Relaxed structures: P42/mnm TiO2(100) on P3221 SiO2(01-11)

5 cells of TiO2(100) on 2 of SiO2(01-11), with [012] along [1-213]; the film is strained by +1.4% and −3.0% in the plane and +1.1% along its normal. The learned potential PET-MAD placed the film on the substrate, for up to three pairs of terminations. DFT then relaxed up to 6 Å on each side of the interface, with the rest of the substrate held and the rest of the film rigid, and the same atoms of each slab alone.

The interface (152 O, 36 Si and 40 Ti atoms), relaxed in r2SCAN+rVV10:
228
Lattice="-2.437 6.8404 0 -9.748 0 0 0 0 51.84" pbc="T T F"
O -11.077 5.478 6.802
O -6.203 5.478 6.802
O -7.939 3.472 7.601
O -3.066 3.472 7.601
Si -7.017 4.816 7.916
Si -2.143 4.816 7.916
O -9.861 1.616 8.066
O -4.987 1.616 8.066
Si -8.438 2.265 8.486
Si -3.564 2.265 8.486
O -7.445 0.99 8.614
O -2.571 0.99 8.614
O -8.102 5.864 8.705
O -3.228 5.864 8.705
Si -5.941 0.562 8.771
Si -1.067 0.562 8.771
O -11.042 4.306 9.274
O -6.168 4.306 9.274
O -8.648 2.708 10.047
O -3.774 2.708 10.047
O -5.596 0.84 10.717
O -0.722 0.84 10.717
Si -11.028 4.703 10.805
Si -6.154 4.703 10.805
O -10.036 5.973 11.088
O -5.162 5.973 11.088
Si -9.575 2.236 11.239
Si -4.701 2.236 11.239
O -7.569 5.136 11.44
O -2.695 5.136 11.44
O -10.605 3.386 11.668
O -5.731 3.386 11.668
Si -8.588 6.329 11.659
Si -3.714 6.329 11.659
O -8.641 1.922 12.494
O -3.767 1.922 12.494
O -8.641 6.646 13.235
O -3.767 6.646 13.235
Si -8.616 2.183 14.09
Si -3.742 2.183 14.09
O -10.51 5.115 14.238
O -5.636 5.115 14.238
O -7.656 3.445 14.41
O -2.782 3.445 14.41
Si -9.575 6.402 14.525
Si -4.701 6.402 14.525
O -10.093 2.519 14.64
O -5.219 2.519 14.64
O -8.073 0.849 14.813
O -3.199 0.849 14.813
Si -11.053 3.78 14.961
Si -6.179 3.78 14.961
O -8.641 6.158 15.816
O -3.767 6.158 15.816
O -11.078 4.042 16.556
O -6.204 4.042 16.556
Si -8.616 6.419 17.411
Si -3.742 6.419 17.411
O -8.073 2.51 17.56
O -3.199 2.51 17.56
O -5.219 0.84 17.732
O -0.345 0.84 17.732
Si -7.138 3.797 17.847
Si -2.264 3.797 17.847
O -10.093 6.755 17.962
O -5.219 6.755 17.962
O -8.073 5.085 18.134
O -3.199 5.085 18.134
Si -8.616 1.176 18.282
Si -3.742 1.176 18.282
O -6.204 3.553 19.137
O -1.33 3.553 19.137
O -8.641 1.437 19.878
O -3.767 1.437 19.878
Si -11.047 3.814 20.738
Si -6.173 3.838 20.734
O -8.082 6.745 20.976
O -3.15 6.743 20.977
O -10.103 5.079 21.1
O -5.207 5.095 21.078
Si -9.537 1.213 21.205
Si -4.713 1.212 21.179
O -2.795 4.124 21.232
O -7.669 4.15 21.223
O -5.656 2.491 21.434
O -10.506 2.483 21.456
Si -3.715 5.386 21.645
Si -8.614 5.381 21.665
O -8.549 1.082 22.461
O -3.779 1.051 22.467
O -3.672 5.532 23.25
O -8.58 5.473 23.27
Si -8.544 1.152 24.083
Si -3.684 1.263 24.063
O -5.728 4.149 24.094
O -2.66 2.488 24.342
O -7.604 2.386 24.549
Si -4.706 5.359 24.479
O -10.043 1.377 24.641
Si -9.437 5.375 24.645
O -10.524 6.56 24.608
O -5.543 6.725 24.635
O -10.24 3.967 24.686
O -5.098 1.645 24.756
Si -6.14 2.878 25.01
Si -1.241 2.608 25.092
O -3.987 4.943 25.881
O -8.475 5.591 25.932
O -6.054 3.395 26.578
O -1.493 2.412 26.711
O -7.235 1.08 27.028
O -10.773 5.141 27.12
O -5.439 6.626 27.183
Ti -4.828 4.931 27.521
Ti -9.294 6.185 27.484
Ti -1.752 0.796 28.022
Ti -6.108 2.084 28.066
Ti -10.453 3.66 28.107
O -5.449 0.433 28.595
O -4.557 3.267 28.619
O -8.907 4.556 28.649
O -3.53 5.952 28.553
O -9.942 1.847 28.729
O -6.353 5.22 29.29
O -2.882 1.226 29.358
O -7.296 2.525 29.361
O -1.985 3.888 29.357
O -10.727 6.649 29.372
Ti -4.289 0.01 30.111
Ti -8.766 1.468 30.172
Ti -3.525 2.91 30.237
Ti -7.734 4.245 30.194
Ti -2.284 5.641 30.165
O -0.369 0.395 31.048
O -4.777 1.767 31.007
O -3.785 4.545 31.048
O -8.125 5.901 31.03
O -9.126 3.16 31.058
O -7.414 1.093 31.637
O -2.07 2.47 31.631
O -6.44 3.833 31.624
O -10.825 5.202 31.614
O -5.461 6.569 31.598
Ti -1.674 0.806 32.501
Ti -6.061 2.174 32.501
Ti -10.447 3.542 32.501
Ti -5.086 4.91 32.501
Ti -9.473 6.279 32.501
O -5.693 0.518 33.411
O -10.079 1.886 33.411
O -4.718 3.254 33.411
O -9.104 4.622 33.411
O -3.743 5.991 33.411
O -3.013 1.198 33.915
O -7.4 2.567 33.915
O -2.038 3.935 33.915
O -6.425 5.303 33.915
O -10.811 6.671 33.915
Ti -4.354 0.126 34.819
Ti -8.741 1.494 34.819
Ti -3.379 2.862 34.819
Ti -7.766 4.23 34.819
Ti -2.404 5.598 34.819
O -0.336 0.408 35.731
O -4.722 1.776 35.731
O -9.109 3.144 35.731
O -3.748 4.513 35.731
O -8.134 5.88 35.731
O -7.402 1.095 36.234
O -2.04 2.463 36.234
O -6.427 3.831 36.234
O -10.813 5.199 36.234
O -5.452 6.567 36.234
Ti -1.674 0.806 37.139
Ti -6.061 2.174 37.139
Ti -10.447 3.542 37.139
Ti -5.086 4.91 37.139
Ti -9.473 6.279 37.139
O -5.693 0.518 38.049
O -10.079 1.886 38.049
O -4.718 3.254 38.049
O -9.104 4.622 38.049
O -3.743 5.991 38.049
O -3.013 1.198 38.553
O -7.4 2.567 38.553
O -2.038 3.935 38.553
O -6.425 5.303 38.553
O -10.811 6.671 38.553
Ti -4.354 0.126 39.457
Ti -8.741 1.494 39.457
Ti -3.379 2.862 39.457
Ti -7.766 4.23 39.457
Ti -2.404 5.598 39.457
O -0.295 0.395 40.366
O -4.682 1.764 40.366
O -9.069 3.132 40.366
O -3.707 4.5 40.366
O -8.094 5.868 40.366
O -7.368 1.078 40.901
O -2.006 2.446 40.901
O -6.393 3.814 40.901
O -10.78 5.182 40.901
O -5.418 6.55 40.901
Ti -1.709 0.798 41.8
Ti -6.096 2.166 41.8
Ti -10.482 3.534 41.8
Ti -5.121 4.902 41.8
Ti -9.507 6.27 41.8
O -5.583 0.476 42.662
O -9.97 1.844 42.662
O -4.608 3.212 42.662
O -8.995 4.58 42.662
O -3.633 5.948 42.662
O -2.789 1.146 43.274
O -7.175 2.514 43.274
O -1.814 3.882 43.274
O -6.2 5.25 43.274
O -10.587 6.618 43.274
Ti -4.433 0.131 44.045
Ti -8.819 1.499 44.045
Ti -3.458 2.867 44.045
Ti -7.844 4.235 44.045
Ti -2.483 5.604 44.045
O -9.773 0.314 45.041
O -4.412 1.682 45.041
O -8.798 3.05 45.041
O -3.437 4.418 45.041
O -7.824 5.786 45.041

The strained slab of P42/mnm TiO2(100) alone (80 O and 40 Ti atoms), relaxed in r2SCAN+rVV10:
120
Lattice="-2.437 6.8404 0 -9.748 0 0 0 0 32" pbc="T T F"
O -7.101 1.002 6.94
O -1.739 2.37 6.94
O -6.126 3.738 6.94
O -10.513 5.106 6.94
O -5.151 6.474 6.94
Ti -1.755 0.817 7.931
Ti -6.142 2.185 7.932
Ti -10.528 3.553 7.932
Ti -5.167 4.921 7.932
Ti -9.553 6.29 7.932
O -5.483 0.466 8.711
O -9.87 1.835 8.712
O -4.508 3.203 8.711
O -8.895 4.571 8.712
O -3.534 5.939 8.712
O -2.905 1.163 9.326
O -7.292 2.531 9.326
O -1.93 3.899 9.326
O -6.317 5.267 9.326
O -10.704 6.635 9.326
Ti -4.388 0.116 10.181
Ti -8.774 1.484 10.181
Ti -3.413 2.852 10.181
Ti -7.8 4.22 10.182
Ti -2.439 5.588 10.181
O -0.312 0.401 11.082
O -4.699 1.769 11.082
O -9.086 3.136 11.082
O -3.724 4.505 11.082
O -8.111 5.873 11.082
O -7.377 1.088 11.619
O -2.016 2.456 11.619
O -6.402 3.824 11.619
O -10.789 5.192 11.619
O -5.428 6.56 11.619
Ti -1.677 0.809 12.521
Ti -6.063 2.177 12.521
Ti -10.45 3.545 12.521
Ti -5.089 4.913 12.521
Ti -9.475 6.281 12.521
O -5.695 0.521 13.43
O -10.082 1.889 13.43
O -4.72 3.257 13.43
O -9.107 4.625 13.43
O -3.746 5.993 13.43
O -3.016 1.201 13.935
O -7.402 2.569 13.935
O -2.041 3.937 13.935
O -6.427 5.305 13.935
O -10.814 6.673 13.935
Ti -4.357 0.128 14.839
Ti -8.743 1.496 14.839
Ti -3.382 2.864 14.839
Ti -7.768 4.232 14.839
Ti -2.407 5.601 14.839
O -0.338 0.411 15.75
O -4.725 1.779 15.75
O -9.112 3.147 15.75
O -3.75 4.515 15.75
O -8.137 5.883 15.75
O -7.404 1.097 16.253
O -2.043 2.465 16.253
O -6.429 3.833 16.253
O -10.816 5.202 16.253
O -5.455 6.57 16.253
Ti -1.677 0.809 17.158
Ti -6.063 2.177 17.158
Ti -10.45 3.545 17.158
Ti -5.089 4.913 17.158
Ti -9.475 6.281 17.158
O -5.695 0.521 18.068
O -10.082 1.889 18.068
O -4.72 3.257 18.068
O -9.107 4.625 18.068
O -3.746 5.993 18.068
O -3.016 1.201 18.573
O -7.402 2.569 18.573
O -2.041 3.937 18.573
O -6.427 5.305 18.573
O -10.814 6.673 18.573
Ti -4.357 0.128 19.477
Ti -8.743 1.496 19.477
Ti -3.382 2.864 19.477
Ti -7.768 4.232 19.477
Ti -2.407 5.601 19.477
O -0.298 0.398 20.386
O -4.685 1.766 20.386
O -9.071 3.134 20.386
O -3.71 4.502 20.386
O -8.097 5.87 20.386
O -7.37 1.08 20.92
O -2.009 2.448 20.92
O -6.396 3.816 20.92
O -10.782 5.184 20.92
O -5.421 6.552 20.92
Ti -1.712 0.8 21.819
Ti -6.098 2.168 21.819
Ti -10.485 3.536 21.819
Ti -5.123 4.904 21.819
Ti -9.51 6.273 21.819
O -5.586 0.478 22.681
O -9.972 1.846 22.681
O -4.611 3.214 22.681
O -8.997 4.582 22.681
O -3.636 5.95 22.681
O -2.791 1.148 23.294
O -7.178 2.516 23.294
O -1.816 3.885 23.294
O -6.203 5.253 23.294
O -10.59 6.621 23.294
Ti -4.435 0.134 24.064
Ti -8.822 1.502 24.064
Ti -3.46 2.87 24.064
Ti -7.847 4.238 24.064
Ti -2.486 5.606 24.064
O -9.776 0.316 25.06
O -4.414 1.684 25.06
O -8.801 3.053 25.06
O -3.439 4.421 25.06
O -7.826 5.789 25.06
